Relaxed crystal structures

CuMg30AlO32 (P4/mmm), relaxed in HSE06:
{"group": "P4/mmm", "cell": {"a": 8.391, "c": 8.421}, "sites": [["Cu", "1a", 0, 0, 0], ["Mg", "1c", 0.5, 0.5, 0], ["Mg", "1d", 0.5, 0.5, 0.5], ["Mg", "2e", 0, 0.5, 0.5], ["Mg", "2f", 0, 0.5, 0], ["Mg", "4j", 0.2481, 0.2481, 0], ["Mg", "4k", 0.25, 0.25, 0.5], ["Mg", "8s", 0.2482, 0, 0.2469], ["Mg", "8t", 0.2496, 0.5, 0.2489], ["Al", "1b", 0, 0, 0.5], ["O", "2g", 0, 0, 0.2803], ["O", "2h", 0.5, 0.5, 0.2515], ["O", "4i", 0, 0.5, 0.2542], ["O", "4l", 0.2599, 0, 0], ["O", "4m", 0.2387, 0, 0.5], ["O", "4n", 0.2511, 0.5, 0], ["O", "4o", 0.2484, 0.5, 0.5], ["O", "8r", 0.2493, 0.2493, 0.2504]]}

MgO (Fm-3m), relaxed in r2SCANh:
{"group": "Fm-3m", "cell": {"a": 4.192}, "sites": [["Mg", "4a", 0, 0, 0], ["O", "4b", 0.5, 0.5, 0.5]]}

MgAl6O10 (Cm), relaxed in HSE06:
{"group": "Cm", "cell": {"a": 9.763, "b": 5.662, "c": 23.104, "beta": 98.42}, "sites": [["Mg", "2a", 0.0014, 0, 0.0001], ["Mg", "2a", 0.0564, 0, 0.1552], ["Mg", "2a", 0.4064, 0, 0.2056], ["Mg", "2a", 0.6504, 0, 0.9486], ["Al", "2a", 0.1206, 0, 0.8732], ["Al", "2a", 0.1465, 0, 0.3891], ["Al", "2a", 0.1927, 0, 0.6062], ["Al", "2a", 0.2475, 0, 0.7502], ["Al", "2a", 0.3262, 0, 0.9754], ["Al", "2a", 0.4649, 0, 0.3615], ["Al", "2a", 0.5105, 0, 0.578], ["Al", "2a", 0.5285, 0, 0.0781], ["Al", "2a", 0.6004, 0, 0.8073], ["Al", "2a", 0.7312, 0, 0.1799], ["Al", "2a", 0.7262, 0, 0.6831], ["Al", "2a", 0.8039, 0, 0.4114], ["Al", "2a", 0.857, 0, 0.5556], ["Al", "2a", 0.9332, 0, 0.2833], ["Al", "4b", 0.0799, 0.2503, 0.484], ["Al", "4b", 0.1841, 0.2522, 0.283], ["Al", "4b", 0.2791, 0.2495, 0.0781], ["Al", "4b", 0.3751, 0.2545, 0.8733], ["Al", "4b", 0.4724, 0.2553, 0.684], ["O", "2a", 0.0706, 0, 0.7208], ["O", "2a", 0.0879, 0, 0.2428], ["O", "2a", 0.1642, 0, 0.5292], ["O", "2a", 0.196, 0, 0.0322], ["O", "2a", 0.2768, 0, 0.3326], ["O", "2a", 0.2747, 0, 0.8281], ["O", "2a", 0.3775, 0, 0.1225], ["O", "2a", 0.3814, 0, 0.6304], ["O", "2a", 0.4544, 0, 0.924], ["O", "2a", 0.4941, 0, 0.4364], ["O", "2a", 0.5705, 0, 0.7255], ["O", "2a", 0.6024, 0, 0.2367], ["O", "2a", 0.6698, 0, 0.531], ["O", "2a", 0.6814, 0, 0.0366], ["O", "2a", 0.7764, 0, 0.8331], ["O", "2a", 0.7834, 0, 0.3305], ["O", "2a", 0.8621, 0, 0.1289], ["O", "2a", 0.874, 0, 0.6346], ["O", "2a", 0.972, 0, 0.9168], ["O", "2a", 0.9909, 0, 0.4321], ["O", "4b", 0.0261, 0.2494, 0.8329], ["O", "4b", 0.0376, 0.2356, 0.3307], ["O", "4b", 0.1152, 0.2724, 0.6316], ["O", "4b", 0.1391, 0.2776, 0.1289], ["O", "4b", 0.2157, 0.2501, 0.4305], ["O", "4b", 0.2349, 0.2188, 0.9241], ["O", "4b", 0.3253, 0.2777, 0.2369], ["O", "4b", 0.3196, 0.2501, 0.7206], ["O", "4b", 0.4213, 0.2247, 0.032], ["O", "4b", 0.4411, 0.2498, 0.5326]]}

MgAl10O16 (R3m), relaxed in HSE06:
{"group": "R3m", "cell": {"a": 5.654, "c": 27.103}, "sites": [["Mg", "3a", 0, 0, 0.0004], ["Al", "3a", 0, 0, 0.1186], ["Al", "3a", 0, 0, 0.3122], ["Al", "3a", 0, 0, 0.5002], ["Al", "3a", 0, 0, 0.6208], ["Al", "9b", 0.1613, 0.8387, 0.8896], ["Al", "9b", 0.1679, 0.8321, 0.3964], ["O", "3a", 0, 0, 0.1874], ["O", "3a", 0, 0, 0.4345], ["O", "3a", 0, 0, 0.6873], ["O", "3a", 0, 0, 0.9277], ["O", "9b", 0.1541, 0.8459, 0.2676], ["O", "9b", 0.1655, 0.8345, 0.7624], ["O", "9b", 0.1658, 0.8342, 0.524], ["O", "9b", 0.1872, 0.8128, 0.0215]]}
